Relaxed structures from a DFT study of Ti on Si's site at the Si core of the Frank partial of vacancy type in SiC (P63mc)

They can include metastable forms and reference structures, such as a clean host or a free molecule. Learned potentials proposed many of the starting structures, and made any amorphous part.

The defect in the dipole's cell (C360Si359Ti, charge -1, net moment 1 μB), relaxed in r2SCAN:
720
Lattice="15.9459 -19.0004 0.0069 16.0182 19.0004 0.1043 0 0 12.3107" pbc="T T T"
C 15.936 -9.074 0.031
Si 19.473 -8.432 0.046
C 14.196 -6.489 0.047
C 21.252 -8.995 0.051
Si 24.798 -8.035 0.067
C 19.481 -6.545 0.064
Si 15.982 -5.929 0.062
Si 21.235 -5.861 0.068
C 16.031 -4.058 0.092
C 21.251 -3.997 0.081
C 10.709 -3.709 0.063
Si 17.796 -3.434 0.093
Si 12.549 -3.337 0.094
C 17.872 -1.562 0.12
Si 16.132 -0.933 0.136
Si 21.343 -0.903 0.102
C 21.211 0.917 0.149
Si 19.504 1.554 0.139
C 8.986 2.864 0.116
C 14.287 3.411 0.147
C 19.475 3.426 0.117
Si 10.731 3.746 0.146
Si 21.236 3.992 0.103
Si 16.027 4.057 0.131
C 10.686 5.606 0.111
Si 7.117 5.748 0.065
C 16.006 5.932 0.11
C 21.269 5.855 0.09
Si 12.456 6.376 0.111
Si 17.769 6.571 0.101
C 7.127 7.655 0.064
C 12.467 8.255 0.093
C 17.767 8.465 0.085
Si 10.659 8.685 0.085
Si 15.991 9.079 0.087
C 10.662 10.566 0.069
C 12.69 -1.511 0.171
Si 10.98 -0.87 0.224
C 16.115 0.932 0.157
Si 14.383 1.551 0.185
C 11.039 0.918 0.281
Si 9.22 1.023 0.391
Si 6.354 0.23 1.225
C 7.999 -3.32 1.408
Si 4.458 -2.307 1.425
C 4.494 -0.358 1.353
Si 0.791 0.323 1.445
C 25.315 0.406 1.41
C 16.785 -16.753 1.484
C 18.618 -14.2 1.525
C 13.232 -14.041 1.515
Si 15.029 -13.49 1.523
Si 20.406 -13.517 1.55
C 15.041 -11.571 1.547
C 9.728 -11.109 1.527
Si 13.282 -10.828 1.542
C 7.944 -8.391 1.507
Si 11.512 -8.151 1.542
C 6.165 -5.676 1.481
Si 7.97 -5.227 1.465
C 2.63 -2.903 1.456
Si 24.235 -1.103 1.527
C 6.348 2.285 1.481
Si 2.664 2.877 1.478
C 20.401 -11.587 1.575
Si 18.607 -10.994 1.563
C 18.599 -9.094 1.58
C 13.265 -8.933 1.557
C 23.924 -8.745 1.603
Si 16.83 -8.455 1.576
Si 22.118 -8.301 1.595
C 16.845 -6.566 1.598
C 22.117 -6.433 1.606
C 11.519 -6.267 1.557
Si 18.612 -5.932 1.605
Si 13.339 -5.833 1.588
Si 23.863 -5.701 1.606
C 18.649 -4.06 1.627
C 13.398 -3.983 1.629
C 23.841 -3.879 1.607
Si 15.183 -3.417 1.635
Si 20.4 -3.395 1.625
Si 9.817 -3.013 1.605
Si 25.5 -2.974 1.598
C 29.114 -2.934 1.592
C 20.495 -1.537 1.65
C 30.902 -0.307 1.571
Si 27.2 0.523 1.551
C 27.368 2.511 1.595
Si 29.185 3.021 1.599
Si 8.036 3.308 1.63
C 22.064 3.371 1.637
Si 23.86 3.758 1.605
C 8.028 5.219 1.616
C 23.926 5.626 1.61
C 18.636 5.934 1.642
Si 25.744 5.984 1.618
Si 9.776 6.099 1.642
Si 15.124 6.537 1.647
Si 20.415 6.504 1.632
C 9.796 7.983 1.626
Si 7.981 8.377 1.606
C 15.121 8.424 1.629
C 20.416 8.39 1.62
Si 23.992 8.714 1.617
Si 13.328 8.943 1.628
Si 18.655 9.075 1.622
C 13.318 10.843 1.612
C 18.642 10.975 1.608
Si 11.51 11.303 1.606
Si 22.203 11.411 1.605
Si 16.859 11.633 1.607
C 11.496 13.218 1.598
C 16.843 13.555 1.593
Si 13.219 14.091 1.595
Si 18.64 14.172 1.584
Si 14.975 16.755 1.576
C 15.275 -1.553 1.675
Si 13.549 -0.915 1.706
Si 18.732 -0.929 1.66
C 13.562 0.927 1.736
C 18.678 0.933 1.687
Si 22.127 1.509 1.659
Si 16.948 1.564 1.694
C 11.675 3.322 1.696
C 16.886 3.441 1.671
Si 13.406 3.991 1.683
Si 18.635 4.057 1.658
C 13.369 5.843 1.653
C 9.949 -1.18 1.793
Si 11.824 1.507 1.794
C 8.763 -0.07 2.04
C 7.282 -0.562 2.609
Si 7.181 -2.512 2.902
Si 3.567 0.305 2.927
C 14.045 -16.694 3.029
Si 15.873 -16.099 3.029
Si 8.846 -7.855 3.045
C 8.833 -5.953 3.022
Si 5.314 -4.95 3.012
C 5.347 -3.004 2.974
C 1.723 -0.325 2.971
C 3.588 2.237 3.007
Si 5.403 2.908 3.029
C 15.914 -14.173 3.057
Si 17.712 -13.556 3.068
Si 12.372 -13.313 3.058
C 17.717 -11.636 3.095
C 12.379 -11.393 3.077
Si 15.941 -10.97 3.09
Si 21.264 -10.883 3.122
Si 10.633 -10.579 3.067
C 15.936 -9.073 3.108
C 21.253 -8.994 3.128
C 10.599 -8.683 3.075
Si 14.177 -8.368 3.101
Si 19.475 -8.429 3.124
Si 24.797 -8.035 3.144
C 14.196 -6.489 3.124
C 19.485 -6.54 3.142
C 24.799 -6.164 3.143
Si 15.983 -5.928 3.139
Si 21.241 -5.853 3.146
Si 10.661 -5.574 3.095
Si 26.522 -5.261 3.143
C 10.709 -3.709 3.14
Si 23.006 -3.285 3.146
C 26.494 -3.329 3.14
Si 28.165 -2.327 3.13
C 23.199 -1.347 3.142
C 28.073 -0.275 3.11
Si 29.966 0.353 3.113
Ti 24.403 1.078 3.074
C 24.661 3.071 3.144
Si 26.522 3.282 3.144
C 5.383 4.872 3.081
Si 7.117 5.748 3.143
C 7.127 7.656 3.142
C 10.662 10.566 3.147
C 21.304 10.844 3.146
C 15.974 10.982 3.149
Si 14.175 11.554 3.148
Si 19.539 11.584 3.144
C 14.149 13.494 3.135
C 19.529 13.505 3.126
Si 15.93 14.188 3.13
C 15.907 16.116 3.115
Si 17.73 16.75 3.098
C 16.032 -4.058 3.169
C 21.264 -3.981 3.16
Si 17.797 -3.433 3.17
Si 12.549 -3.337 3.171
C 17.872 -1.561 3.197
C 12.689 -1.511 3.248
Si 16.132 -0.933 3.213
Si 21.361 -0.888 3.187
C 16.115 0.932 3.236
C 21.265 0.936 3.242
Si 19.53 1.56 3.225
C 8.986 2.864 3.194
C 14.288 3.411 3.225
C 19.48 3.428 3.2
Si 10.731 3.747 3.224
Si 21.242 3.982 3.189
Si 16.028 4.058 3.21
C 26.592 5.222 3.156
C 10.686 5.606 3.188
C 21.272 5.848 3.173
C 16.007 5.932 3.188
Si 23.075 6.313 3.154
Si 12.456 6.377 3.189
Si 17.77 6.571 3.18
C 23.076 8.196 3.155
C 12.467 8.255 3.171
C 17.767 8.464 3.164
Si 10.659 8.685 3.163
Si 21.322 8.95 3.157
Si 15.991 9.079 3.165
Si 10.979 -0.87 3.302
Si 14.383 1.551 3.263
C 11.039 0.918 3.359
Si 9.22 1.023 3.469
Si 6.354 0.23 4.302
C 4.494 -0.358 4.43
Si 7.97 -5.227 4.543
C 7.999 -3.32 4.485
C 2.63 -2.902 4.533
Si 4.458 -2.307 4.503
Si 0.792 0.323 4.522
C 16.786 -16.753 4.561
C 18.619 -14.2 4.602
C 13.234 -14.04 4.593
Si 15.03 -13.49 4.6
Si 20.406 -13.517 4.627
C 15.042 -11.57 4.624
C 9.729 -11.107 4.604
Si 18.608 -10.994 4.64
Si 13.283 -10.827 4.618
C 13.265 -8.933 4.633
C 7.945 -8.391 4.584
Si 11.512 -8.151 4.619
C 11.519 -6.267 4.634
C 6.165 -5.676 4.558
C 30.904 -0.307 4.649
C 6.348 2.286 4.558
Si 2.664 2.878 4.555
C 20.402 -11.587 4.652
C 18.599 -9.094 4.656
C 23.924 -8.744 4.68
Si 16.83 -8.455 4.653
Si 22.118 -8.301 4.672
C 16.846 -6.566 4.675
C 22.118 -6.433 4.683
Si 18.612 -5.932 4.683
Si 13.339 -5.833 4.665
Si 23.864 -5.702 4.681
C 18.65 -4.06 4.704
C 13.398 -3.983 4.706
C 23.843 -3.881 4.684
Si 15.183 -3.417 4.712
Si 20.402 -3.394 4.703
Si 9.817 -3.013 4.682
Si 25.502 -2.98 4.686
C 29.115 -2.934 4.669
C 20.498 -1.535 4.723
Si 24.25 -1.104 4.727
Si 18.735 -0.929 4.735
C 25.358 0.381 4.734
Si 27.223 0.513 4.671
C 27.374 2.51 4.679
Si 29.188 3.022 4.678
Si 8.036 3.308 4.707
C 16.888 3.441 4.75
C 22.077 3.365 4.739
Si 23.869 3.772 4.689
Si 18.637 4.056 4.74
C 8.028 5.219 4.694
C 23.928 5.634 4.694
C 13.369 5.843 4.731
C 18.637 5.933 4.721
Si 25.747 5.987 4.697
Si 9.775 6.099 4.72
Si 15.124 6.537 4.724
Si 20.416 6.503 4.712
C 9.796 7.983 4.704
Si 7.981 8.377 4.683
C 15.121 8.424 4.707
C 20.416 8.389 4.698
Si 23.993 8.715 4.694
Si 13.328 8.943 4.706
Si 18.656 9.075 4.699
C 13.318 10.843 4.689
C 18.642 10.975 4.686
Si 11.51 11.303 4.684
Si 22.203 11.411 4.683
Si 16.859 11.633 4.685
C 11.496 13.218 4.676
C 16.843 13.555 4.67
Si 13.219 14.091 4.673
Si 18.64 14.172 4.661
Si 14.976 16.755 4.654
C 15.275 -1.553 4.752
Si 13.549 -0.915 4.784
C 13.562 0.927 4.813
C 18.686 0.933 4.762
Si 22.167 1.508 4.827
Si 16.953 1.564 4.769
C 11.675 3.322 4.774
Si 13.406 3.991 4.76
C 9.949 -1.18 4.871
Si 11.824 1.507 4.872
C 8.762 -0.07 5.117
C 7.282 -0.562 5.686
Si 7.181 -2.512 5.979
C 1.724 -0.325 6.049
Si 3.567 0.305 6.005
C 14.049 -16.693 6.108
Si 15.875 -16.098 6.107
C 15.916 -14.172 6.134
Si 17.713 -13.555 6.145
Si 12.38 -13.301 6.136
Si 10.635 -10.575 6.144
Si 8.846 -7.854 6.122
C 8.833 -5.952 6.099
Si 5.314 -4.949 6.09
C 5.347 -3.004 6.051
C 3.588 2.238 6.084
Si 5.404 2.908 6.107
C 17.718 -11.635 6.172
C 12.384 -11.385 6.155
Si 15.942 -10.969 6.167
Si 21.264 -10.883 6.199
C 15.936 -9.073 6.185
C 21.252 -8.995 6.206
C 10.6 -8.681 6.152
Si 14.177 -8.367 6.178
Si 19.473 -8.432 6.202
Si 24.798 -8.035 6.221
C 14.196 -6.489 6.201
C 19.481 -6.545 6.22
C 24.8 -6.164 6.219
Si 15.982 -5.929 6.216
Si 21.236 -5.86 6.224
Si 10.661 -5.574 6.172
Si 26.523 -5.26 6.224
C 16.031 -4.058 6.246
C 21.253 -3.996 6.238
C 10.709 -3.709 6.218
Si 17.797 -3.434 6.247
Si 12.549 -3.337 6.249
Si 22.991 -3.31 6.231
C 26.5 -3.333 6.223
Si 28.171 -2.327 6.211
C 23.15 -1.42 6.233
C 28.108 -0.275 6.201
Si 29.977 0.352 6.198
Si 24.489 1.251 6.153
C 24.703 3.09 6.219
Si 26.543 3.315 6.221
C 5.383 4.872 6.159
C 26.603 5.244 6.234
Si 7.117 5.748 6.22
Si 23.074 6.321 6.233
C 7.127 7.655 6.22
C 23.075 8.201 6.233
C 12.466 8.255 6.248
C 17.766 8.464 6.241
Si 10.659 8.685 6.241
Si 21.321 8.952 6.235
Si 15.991 9.079 6.242
C 10.662 10.566 6.224
C 21.304 10.845 6.224
C 15.974 10.982 6.227
Si 14.175 11.554 6.225
Si 19.539 11.585 6.221
C 14.149 13.494 6.213
C 19.529 13.506 6.204
Si 15.93 14.188 6.208
C 15.908 16.116 6.193
Si 17.73 16.75 6.176
C 17.873 -1.562 6.272
C 12.689 -1.511 6.325
Si 16.133 -0.933 6.289
Si 21.354 -0.901 6.272
C 16.118 0.931 6.311
C 21.253 0.92 6.338
Si 14.385 1.551 6.339
Si 19.53 1.551 6.308
C 8.986 2.864 6.271
C 14.288 3.411 6.302
C 19.483 3.424 6.28
Si 10.73 3.747 6.301
Si 21.245 3.985 6.276
Si 16.028 4.057 6.287
C 10.686 5.606 6.266
C 16.007 5.932 6.265
C 21.272 5.851 6.254
Si 12.456 6.377 6.266
Si 17.769 6.571 6.258
Si 10.979 -0.87 6.379
C 11.039 0.918 6.436
Si 9.22 1.023 6.546
Si 6.354 0.23 7.38
C 4.494 -0.357 7.508
C 16.787 -16.753 7.64
C 6.165 -5.675 7.636
Si 7.971 -5.227 7.62
C 7.999 -3.319 7.563
C 2.631 -2.902 7.611
Si 4.458 -2.307 7.58
Si 0.795 0.323 7.602
C 6.348 2.286 7.636
Si 2.665 2.878 7.633
C 18.619 -14.199 7.68
C 13.237 -14.036 7.671
Si 15.032 -13.488 7.678
Si 20.406 -13.517 7.705
C 15.043 -11.569 7.702
C 20.402 -11.587 7.73
C 9.731 -11.1 7.682
Si 18.607 -10.995 7.718
Si 13.285 -10.824 7.697
C 18.598 -9.095 7.734
C 13.266 -8.931 7.711
Si 16.829 -8.456 7.731
C 7.945 -8.389 7.662
Si 22.118 -8.303 7.75
Si 11.513 -8.15 7.697
C 11.519 -6.267 7.711
Si 13.339 -5.833 7.742
C 29.118 -2.936 7.749
C 30.911 -0.307 7.73
C 25.307 0.459 7.7
Si 27.206 0.524 7.729
C 16.843 13.555 7.748
Si 18.64 14.173 7.739
Si 14.978 16.755 7.733
C 23.925 -8.745 7.758
C 16.844 -6.567 7.753
C 22.118 -6.436 7.761
Si 18.61 -5.934 7.761
Si 23.866 -5.706 7.761
C 18.646 -4.063 7.782
C 13.397 -3.983 7.783
C 23.846 -3.89 7.764
Si 15.182 -3.417 7.79
Si 20.397 -3.399 7.782
Si 9.818 -3.013 7.76
Si 25.494 -2.961 7.761
C 15.275 -1.553 7.828
C 20.486 -1.542 7.804
Si 24.229 -1.076 7.756
Si 18.73 -0.932 7.814
C 18.681 0.93 7.842
Si 16.951 1.563 7.847
C 27.376 2.521 7.754
Si 29.19 3.025 7.756
Si 8.036 3.308 7.785
C 16.887 3.441 7.827
C 22.093 3.356 7.81
Si 23.879 3.792 7.763
Si 13.406 3.991 7.837
Si 18.637 4.055 7.817
C 8.028 5.219 7.771
C 23.933 5.646 7.767
C 13.368 5.842 7.808
C 18.637 5.933 7.798
Si 25.753 5.998 7.774
Si 9.776 6.099 7.797
Si 15.123 6.537 7.801
Si 20.415 6.505 7.79
C 9.796 7.983 7.782
Si 7.982 8.377 7.761
C 15.121 8.424 7.784
C 20.416 8.391 7.776
Si 23.993 8.718 7.772
Si 13.328 8.943 7.784
Si 18.655 9.076 7.777
C 13.319 10.843 7.767
C 18.641 10.976 7.763
Si 11.51 11.303 7.763
Si 22.203 11.413 7.76
Si 16.859 11.633 7.763
C 11.497 13.216 7.755
Si 13.22 14.091 7.751
C 9.949 -1.18 7.948
Si 13.549 -0.915 7.86
C 13.561 0.927 7.889
Si 11.824 1.507 7.949
Si 22.2 1.493 7.892
C 11.674 3.322 7.851
C 8.763 -0.07 8.195
C 7.282 -0.562 8.764
C 5.347 -3.004 9.129
Si 7.181 -2.512 9.057
C 1.726 -0.325 9.127
Si 3.568 0.305 9.083
C 14.047 -16.692 9.186
Si 15.875 -16.099 9.185
C 15.916 -14.172 9.213
Si 17.713 -13.555 9.223
Si 12.382 -13.299 9.214
C 12.385 -11.383 9.232
Si 15.942 -10.969 9.246
Si 10.636 -10.573 9.223
C 10.6 -8.679 9.23
Si 8.846 -7.853 9.2
C 8.833 -5.952 9.177
Si 5.314 -4.949 9.168
Si 24.477 1.27 9.174
C 3.588 2.238 9.162
Si 5.404 2.908 9.185
C 5.383 4.872 9.236
C 17.718 -11.636 9.251
Si 21.264 -10.883 9.277
C 15.936 -9.073 9.264
C 21.252 -8.995 9.284
Si 14.177 -8.367 9.257
Si 19.473 -8.433 9.279
Si 24.799 -8.037 9.299
C 14.195 -6.489 9.28
C 19.481 -6.546 9.297
C 24.801 -6.168 9.299
Si 15.981 -5.929 9.294
Si 21.236 -5.862 9.301
Si 10.661 -5.574 9.25
Si 26.521 -5.258 9.3
C 16.029 -4.059 9.324
C 21.253 -3.999 9.315
C 10.709 -3.709 9.296
Si 17.793 -3.435 9.325
Si 12.549 -3.337 9.327
Si 22.992 -3.309 9.301
C 26.495 -3.331 9.298
Si 28.165 -2.327 9.286
C 17.867 -1.564 9.35
C 23.151 -1.42 9.294
Si 21.353 -0.901 9.344
C 28.087 -0.272 9.268
Si 29.97 0.353 9.271
C 8.986 2.864 9.349
C 24.704 3.103 9.291
Si 26.543 3.321 9.297
Si 21.249 3.979 9.345
C 26.605 5.249 9.311
C 10.686 5.605 9.344
Si 7.117 5.748 9.298
C 21.273 5.848 9.327
C 16.005 5.932 9.342
Si 23.074 6.323 9.309
Si 12.456 6.376 9.344
Si 17.768 6.571 9.334
C 7.127 7.655 9.297
C 23.075 8.202 9.31
C 12.467 8.254 9.326
C 17.766 8.465 9.318
Si 10.659 8.684 9.319
Si 21.321 8.953 9.311
Si 15.991 9.079 9.32
C 10.663 10.564 9.302
C 21.304 10.846 9.301
C 15.974 10.982 9.305
Si 14.175 11.554 9.303
Si 19.539 11.585 9.299
C 14.149 13.493 9.291
C 19.529 13.506 9.281
Si 15.931 14.188 9.286
C 15.909 16.116 9.271
Si 17.731 16.75 9.254
C 12.69 -1.511 9.403
Si 16.129 -0.933 9.367
C 16.111 0.931 9.387
C 21.254 0.921 9.408
Si 19.53 1.55 9.382
Si 14.381 1.551 9.416
C 14.286 3.411 9.379
C 19.484 3.423 9.355
Si 10.73 3.746 9.379
Si 16.026 4.058 9.363
Si 10.98 -0.87 9.457
C 11.04 0.918 9.514
Si 9.22 1.023 9.624
Si 6.355 0.23 10.458
C 7.999 -3.319 10.641
C 4.494 -0.357 10.586
C 16.786 -16.753 10.717
C 13.235 -14.038 10.748
C 7.945 -8.389 10.74
C 6.165 -5.676 10.714
Si 7.971 -5.227 10.698
C 2.631 -2.902 10.689
Si 4.458 -2.307 10.658
Si 0.794 0.323 10.678
C 25.279 0.465 10.727
C 6.349 2.286 10.714
Si 2.664 2.878 10.711
C 18.619 -14.199 10.758
Si 15.031 -13.489 10.756
Si 20.406 -13.517 10.783
C 15.043 -11.569 10.78
C 20.402 -11.587 10.808
C 9.73 -11.101 10.759
Si 18.607 -10.995 10.796
Si 13.285 -10.824 10.775
C 18.598 -9.095 10.813
C 13.266 -8.931 10.79
C 23.925 -8.745 10.836
Si 16.829 -8.456 10.809
Si 22.118 -8.303 10.828
Si 11.513 -8.15 10.775
C 16.843 -6.567 10.83
C 22.118 -6.436 10.839
C 11.519 -6.267 10.79
Si 18.609 -5.934 10.838
Si 13.339 -5.833 10.821
Si 23.866 -5.706 10.837
C 23.845 -3.89 10.839
Si 9.818 -3.012 10.838
Si 25.493 -2.962 10.837
C 29.116 -2.935 10.825
Si 24.224 -1.079 10.81
C 30.907 -0.307 10.804
Si 27.189 0.526 10.791
C 27.371 2.52 10.83
Si 29.187 3.024 10.833
Si 23.875 3.791 10.837
C 8.028 5.219 10.849
C 23.931 5.644 10.843
Si 7.982 8.377 10.839
C 13.319 10.842 10.845
C 18.641 10.976 10.841
Si 11.51 11.302 10.839
Si 22.203 11.412 10.838
Si 16.859 11.633 10.841
C 11.497 13.216 10.831
C 16.843 13.555 10.826
Si 13.219 14.091 10.828
Si 18.64 14.173 10.817
Si 14.977 16.755 10.809
C 18.644 -4.063 10.859
C 13.398 -3.983 10.862
Si 15.183 -3.417 10.868
Si 20.395 -3.401 10.856
C 15.275 -1.553 10.908
C 20.481 -1.545 10.876
Si 13.549 -0.915 10.939
Si 18.725 -0.932 10.889
C 18.668 0.929 10.912
Si 16.943 1.563 10.92
Si 8.036 3.308 10.863
C 11.674 3.322 10.929
C 16.884 3.441 10.902
C 22.087 3.359 10.885
Si 13.406 3.991 10.915
Si 18.634 4.056 10.889
C 13.368 5.842 10.886
C 18.635 5.934 10.873
Si 25.752 5.996 10.851
Si 9.776 6.099 10.875
Si 15.123 6.537 10.879
Si 20.414 6.507 10.862
C 9.796 7.982 10.86
C 15.121 8.424 10.862
C 20.415 8.392 10.852
Si 23.993 8.717 10.85
Si 13.328 8.943 10.862
Si 18.655 9.076 10.854
C 9.949 -1.18 11.026
C 13.562 0.927 10.968
Si 11.824 1.507 11.027
Si 22.171 1.498 10.972
C 8.763 -0.07 11.273
C 7.283 -0.562 11.842
Si 7.181 -2.512 12.135
Si 5.314 -4.95 12.246
C 5.347 -3.004 12.207
C 1.723 -0.325 12.205
Si 3.567 0.305 12.16
Si 24.444 1.258 12.231
C 3.588 2.237 12.24
C 14.045 -16.693 12.262
Si 15.873 -16.099 12.262
C 15.915 -14.172 12.29
Si 17.712 -13.556 12.301
Si 12.378 -13.303 12.291
C 17.718 -11.636 12.329
C 12.383 -11.387 12.309
Si 15.941 -10.97 12.324
Si 10.634 -10.577 12.302
C 10.599 -8.682 12.309
Si 14.177 -8.368 12.336
Si 8.846 -7.854 12.279
C 8.833 -5.952 12.255
Si 10.661 -5.574 12.328
C 28.086 -0.273 12.335
Si 29.968 0.353 12.343
Si 5.404 2.908 12.262
C 5.383 4.872 12.314
C 15.907 16.116 12.348
Si 17.73 16.75 12.331
Si 21.264 -10.883 12.355
C 24.799 -6.164 12.378
Si 26.523 -5.26 12.375
Si 22.987 -3.31 12.371
C 26.497 -3.334 12.371
Si 28.165 -2.327 12.361
C 23.139 -1.42 12.354
C 24.695 3.088 12.363
Si 26.535 3.312 12.373
C 26.6 5.241 12.388
Si 23.073 6.318 12.388
C 23.076 8.199 12.388
Si 21.321 8.951 12.389
C 21.304 10.844 12.379
C 15.974 10.982 12.383
Si 14.175 11.554 12.381
Si 19.539 11.584 12.377
C 14.149 13.494 12.369
C 19.53 13.506 12.359
Si 15.93 14.188 12.363
